Relaxed surfaces of ZnP2N4 (R-3)

Miller indices refer to the conventional cell with roughly a = 13.3 Å, c = 8.8 Å. A slab's termination, or an adsorbate's site, needn't be the most stable one. Unless it was free, the lattice is the bulk crystal's, which may come from another functional.

A (11-20) slab (48 N, 24 P and 12 Zn atoms), relaxed in r2SCAN:
84
Lattice="8.1955 0 0 3.0956 8.1564 0 0 0 25.9785" pbc="T T F"
P 0.376 0.536 6.77
N 4.598 1.288 7.436
N 1.408 1.83 7.391
P 1.336 3.375 7.473
N 2.656 4.24 7.519
N 8.185 4.217 7.47
N 7.18 0.975 7.563
N 4.978 2.771 7.557
Zn 2.4 6.149 7.56
N 6.339 6.15 7.573
N 3.928 7.258 7.619
N 8.836 6.855 7.79
Zn 6.835 2.88 8.048
P 5.807 0.351 8.094
P 7.718 5.7 8.184
Zn 2.984 1.005 8.487
P 3.982 3.699 8.465
P 5.09 6.527 8.489
N 4.489 5.112 9.144
N 3.273 2.715 9.519
N 5.775 0.424 9.744
N 5.557 7.637 9.651
N 7.717 5.386 9.799
N 6.936 2.859 10.126
P 6.169 1.571 10.811
Zn 8.264 7.007 10.802
P 7.334 4.239 10.914
P 3.348 2.554 11.113
Zn 4.413 5.309 11.185
P 5.403 8.005 11.259
N 2.183 1.461 11.479
N 4.824 2.058 11.619
N 3.05 4.016 11.75
N 4.086 7.215 11.823
N 7.2 0.886 11.903
N 8.622 3.986 11.88
N 6.121 4.684 11.927
N 9.831 6.338 11.854
N 6.775 7.486 11.998
Zn 8.73 2.083 12.404
P 9.945 4.778 12.359
P 10.776 7.556 12.403
Zn 5.111 1.995 13.574
P 6.16 4.679 13.575
P 6.991 7.457 13.619
N 1.966 4.749 13.98
N 5.219 0.092 14.099
N 6.641 3.192 14.075
N 7.105 5.897 14.124
N 10.816 7.551 14.051
N 2.595 0.062 14.228
N 4.655 5.02 14.155
N 0.822 2.02 14.36
N 3.463 2.617 14.499
P 3.338 4.229 14.72
Zn 4.328 6.926 14.794
P 2.297 1.525 14.865
P 9.603 7.996 15.064
P 7.672 2.507 15.167
Zn 8.672 5.228 15.176
N 6.905 1.22 15.852
N 8.066 3.654 16.234
N 9.22 6.849 16.179
N 3.184 4.598 16.327
N 2.372 1.363 16.459
N 4.252 7.123 16.834
P 1.664 0.379 17.514
Zn 2.662 3.073 17.491
P 3.652 5.707 17.49
P 9.219 6.534 17.794
Zn 7.006 1.198 17.931
P 8.034 3.727 17.885
N 8.101 5.379 18.189
N 0.667 1.307 18.422
N 6.661 3.103 18.415
N 4.813 4.977 18.36
N 2.402 6.084 18.405
Zn 6.341 6.086 18.419
P 4.309 0.703 18.505
N 9.243 2.79 18.542
N 6.085 7.994 18.459
N 8.751 8.018 18.508
N 4.238 2.248 18.587
P 5.27 3.542 19.209

A (10-11) slab (48 N, 24 P and 12 Zn atoms), relaxed in r2SCAN:
84
Lattice="8.1955 0 0 -2.55 7.7887 0 0 0 27.1327" pbc="T T F"
N 0.894 4.688 7.025
N 6.676 1.662 7.139
N 3.984 1.93 7.104
Zn 2.177 6.035 7.138
N 3.947 6.744 7.245
Zn 4.954 5.292 7.734
P 2.691 1.573 7.913
P 5.36 2.084 7.902
P 6.845 0.3 8.022
N 2.417 0.07 8.183
P 1.037 4.158 8.474
N 1.961 2.718 8.679
N 5.272 3.567 8.719
N -1.615 5.781 8.812
N -0.085 0.347 9.044
N 5.525 0.781 9.043
P -1.27 7.291 9.227
N -0.281 3.595 9.365
N 1.897 5.251 9.367
P 6.55 4.368 9.578
Zn 3.56 3.18 9.876
Zn -0.082 1.885 10.303
P 5.205 0.648 10.661
N 3.788 1.424 10.786
N -0.755 7.418 10.803
P 2.196 5.396 10.91
N 6.137 4.587 11.126
N 3.5 4.479 11.292
N 2.583 6.947 11.277
N 6.444 1.445 11.402
P 2.484 0.888 11.616
N 1.407 2.111 11.68
N 0.972 4.778 11.815
Zn -0.709 5.773 11.958
P 4.856 4.487 12.141
P 0.987 3.368 12.64
P 6.387 2.16 12.868
N 5.034 3.08 12.949
N 2.998 0.528 13.129
N -0.516 3.082 13.212
N 4.798 5.768 13.168
Zn 3.221 6.984 13.172
N -0.943 6.212 13.921
N 6.289 0.977 14.003
Zn 3.516 2.31 13.961
N 1.939 3.526 13.965
N 1.702 6.215 14.183
P 0.35 7.134 14.265
P 5.75 5.926 14.492
P 1.88 4.807 14.991
Zn -0.75 3.521 15.175
N 5.764 4.516 15.318
P 6.803 0.617 15.517
N 5.33 7.183 15.452
N 2.843 0.06 15.731
N 3.237 4.816 15.841
N 4.154 2.347 15.856
N 0.6 4.707 16.006
P 4.541 3.899 16.223
N 5.499 0.081 16.347
N 7.492 1.876 16.329
P 4.082 0.858 16.471
Zn -1.377 7.409 16.83
Zn 3.177 6.114 17.256
P 0.186 4.926 17.555
N 4.839 4.044 17.766
N -1.178 5.699 17.768
P -0.188 2.003 17.906
N 3.762 0.724 18.09
N 1.177 1.158 18.088
N 0.156 3.514 18.321
N 1.465 5.727 18.413
N 4.775 6.576 18.453
P 5.7 5.136 18.659
N 6.87 1.435 18.95
P 2.442 1.205 19.111
P 1.376 7.21 19.23
P 4.046 7.721 19.22
Zn 1.783 4.002 19.399
N 2.79 2.55 19.887
Zn 4.56 3.259 19.995
N 2.752 7.364 20.029
N 0.061 7.632 19.994
N 5.843 4.606 20.107

A (10-10) slab (72 N, 36 P and 18 Zn atoms), relaxed in r2SCAN:
126
Lattice="8.7241 0 0 0 13.2714 0 0 0 25.5041" pbc="T T F"
P 0.634 3.965 7.011
N 5.887 1.886 7.095
N 0.745 2.328 7.083
P 3.516 3.868 7.238
Zn 6.562 3.614 7.438
Zn 3.961 1.383 7.838
N 2.144 4.483 7.768
N 4.847 4.569 7.868
N 4.295 10.151 8.109
N 5.383 13.026 8.147
N 2.082 0.273 8.184
N 8.143 4.46 8.202
N 8.04 0.427 8.337
P 6.509 1.006 8.269
P 0.679 1.337 8.303
N 8.195 9.02 8.274
N 2.12 8.354 8.494
Zn 8.042 10.955 8.54
N 4.725 9.086 8.579
P 5.094 11.686 8.881
P 0.629 8.314 9.115
Zn 6.575 8.289 9.093
P 2.223 12.276 9.106
N 6.448 6.27 9.241
P 5.064 5.406 9.27
N 3.833 6.461 9.345
P 3.428 8.011 9.269
Zn 2.027 5.52 9.436
P 7.926 5.535 9.416
N 0.371 6.682 9.458
N 0.942 11.507 9.587
N 6.313 1.882 9.737
N 6.349 11.139 9.7
N 3.634 11.792 9.663
N 0.956 2.073 9.77
N 3.616 2.074 10.048
P 5.09 2.602 10.536
N 5.102 4.287 10.474
Zn 7.972 2.647 10.575
N 0.751 9.064 10.641
P 2.182 2.583 10.706
N 7.967 4.641 10.829
N 3.578 8.595 10.787
N 2.206 4.227 10.948
N 6.495 8.914 11.04
P 0.73 10.615 11.021
P 6.578 10.53 11.21
Zn 3.676 10.469 11.255
N 8.036 11.069 11.693
N 1.963 11.08 11.933
N 5.327 2.233 12.147
N 2.437 6.597 12.131
Zn 0.772 7.746 12.1
N 5.355 11.098 12.143
N 1.956 1.983 12.224
N 7.773 6.833 12.204
P 3.636 7.688 12.166
Zn 5.064 4.975 12.349
P 6.542 7.856 12.278
N 8.032 1.761 12.411
P 2.176 4.976 12.415
P 7.983 5.218 12.361
N 5.113 7.043 12.389
P 0.741 1.418 13.143
P 6.548 1.659 13.09
N 0.692 4.875 13.093
N 3.611 12.864 13.115
Zn 3.66 1.661 13.155
P 2.182 12.051 13.226
N 6.768 4.653 13.28
P 5.088 12.219 13.338
N 0.951 13.074 13.3
N 6.287 0.039 13.373
N 3.397 4.403 13.357
N 3.37 8.809 13.361
Zn 7.952 12.161 13.404
N 6.761 8.827 13.571
N 0.688 8.838 13.811
Zn 5.048 9.438 14.249
P 2.146 9.377 14.294
P 7.994 9.292 14.483
N 2.229 10.993 14.464
N 6.518 2.409 14.556
N 0.757 1.995 14.675
N 5.146 11.312 14.717
P 6.542 4.052 14.798
Zn 0.752 3.989 14.929
N 7.973 10.843 14.863
N 3.622 2.349 15.031
P 3.634 4.033 14.968
N 5.108 4.562 15.457
N 7.768 4.563 15.734
N 2.411 4.753 15.767
N 5.09 8.115 15.842
N 2.375 8.768 15.804
N 7.782 8.4 15.917
N 8.353 13.225 16.046
P 0.798 1.101 16.088
Zn 6.697 1.115 16.068
N 4.891 0.175 16.159
P 3.66 1.23 16.234
P 5.296 11.896 16.235
N 2.276 0.366 16.263
P 6.502 7.631 16.398
Zn 2.149 11.618 16.411
P 8.095 11.593 16.389
P 3.63 8.221 16.623
N 3.999 10.821 16.925
Zn 0.682 8.952 16.964
N 6.604 11.553 17.01
P 8.045 5.298 17.201
P 2.215 5.629 17.235
N 0.684 6.208 17.167
N 0.53 10.887 17.23
N 0.581 2.176 17.302
N 6.642 6.363 17.32
N 3.341 6.881 17.357
N 4.43 9.756 17.396
N 3.877 2.066 17.636
N 6.58 2.153 17.737
Zn 4.763 5.252 17.666
Zn 2.162 3.021 18.066
P 5.208 2.768 18.266
N 7.979 4.308 18.421
N 2.837 4.749 18.409
P 8.09 2.671 18.493

A (01-12) slab (72 N, 36 P and 18 Zn atoms), relaxed in r2SCAN:
126
Lattice="8.1955 0 0 0 13.2714 0 0 0 26.242" pbc="T T F"
N 6.128 11.397 6.241
Zn 6.283 9.637 6.643
N 7.391 4.598 7.187
Zn 6.665 6.23 7.435
P 1.909 7.472 7.532
N 6.508 8.085 7.534
P 6.263 12.118 7.587
N 6.734 0.33 7.662
N 1.91 12.776 7.744
Zn 1.564 1.312 7.94
N 1.581 4.381 8.193
N 1.403 8.794 8.198
N 0.023 2.354 8.336
N 4.203 4.35 8.284
P 0.033 4.024 8.407
N 2.892 6.696 8.612
P 7.051 1.343 8.845
P 4.382 2.884 8.753
P 2.819 5.082 8.883
N 3.471 10.978 8.906
N 6.059 11.44 9.036
N 3.122 2.014 9.122
P 2.256 11.993 9.085
N 5.761 2.297 9.156
P 6.41 8.206 9.153
N 0.959 11.06 9.542
N 6.29 6.654 9.587
N 5.05 9.02 9.582
P 0.965 9.41 9.621
P 4.786 10.625 9.692
N 7.775 4.436 9.961
N 7.654 8.905 9.979
Zn 3.518 7.87 10.106
N 7.475 0.561 10.235
Zn 7.506 11.817 10.307
N 2.573 13.008 10.379
N 2.802 4.903 10.525
P 2.776 1.311 10.584
P 6.721 5.509 10.616
N 1.936 8.882 10.849
N 1.38 1.982 11.091
Zn 1.139 3.96 11.107
N 5.385 4.665 11.079
Zn 5.661 2.735 11.157
N 4.706 11.08 11.286
P 0.042 1.159 11.556
N 4.016 1.67 11.607
P 3.97 5.286 11.613
N 4.141 6.898 11.744
Zn 7.408 8.141 11.845
N 7.462 6.146 11.946
Zn 3.137 12.075 11.991
N 7.174 11.161 12.209
N 7.193 2.193 12.274
P 1.847 9.311 12.43
N 5.723 8.932 12.502
P 5.667 10.562 12.484
N 1.622 10.932 12.491
N 0.485 0.039 12.655
P 4.494 7.938 12.936
N 0.989 4.384 13.034
P 0.292 11.722 12.999
N 3.612 4.64 13.056
P 3.895 1.55 13.243
N 0.575 8.631 13.186
N 3.198 8.887 13.208
P 7.889 5.334 13.306
N 3.702 13.232 13.587
N 6.659 4.34 13.74
N 2.565 2.339 13.751
P 6.715 2.709 13.758
P 2.34 3.96 13.812
N 5.208 2.11 14.033
N 5.189 11.078 13.968
Zn 1.049 1.197 14.251
N 4.92 7.125 14.296
Zn 4.974 5.131 14.397
N 0.046 6.373 14.498
P 0.217 7.985 14.629
N 0.171 11.602 14.635
P 4.145 12.112 14.686
N 7.676 2.191 14.956
Zn 3.048 9.311 15.135
Zn 6.721 10.537 15.085
N 6.997 8.606 15.163
N 2.807 11.289 15.151
N 2.25 4.39 15.393
P 5.661 7.762 15.626
N 1.385 8.368 15.717
P 1.41 11.96 15.658
N 1.614 0.263 15.863
Zn 4.877 1.454 15.935
N 4.908 12.711 16.007
Zn 0.669 5.402 16.136
N 4.728 4.366 16.263
N 4.608 8.835 16.281
P 7.596 2.646 16.55
P 3.222 3.862 16.621
N 3.228 2.211 16.7
N 7.333 4.252 16.66
N 6.092 6.618 16.655
P 5.972 5.065 17.089
N 6.621 10.974 17.086
N 1.065 11.257 17.12
P 1.931 1.279 17.157
N 6.324 1.832 17.206
N 0.716 2.294 17.336
P 1.368 8.19 17.359
P 5.331 11.928 17.397
P 8.001 10.388 17.489
N 1.295 6.576 17.63
P 4.154 9.248 17.835
N 4.164 10.917 17.906
N 2.783 4.477 18.044
N 2.605 8.891 18.049
N 8.179 8.921 17.958
Zn 2.622 11.959 18.302
N 2.277 0.495 18.498
N 5.648 12.941 18.58
P 6.12 1.154 18.655
N 5.874 5.186 18.708
P 2.277 5.8 18.71
Zn 5.717 7.041 18.807
N 4.992 8.673 19.055
Zn 6.099 3.634 19.599
N 6.255 1.875 20.001
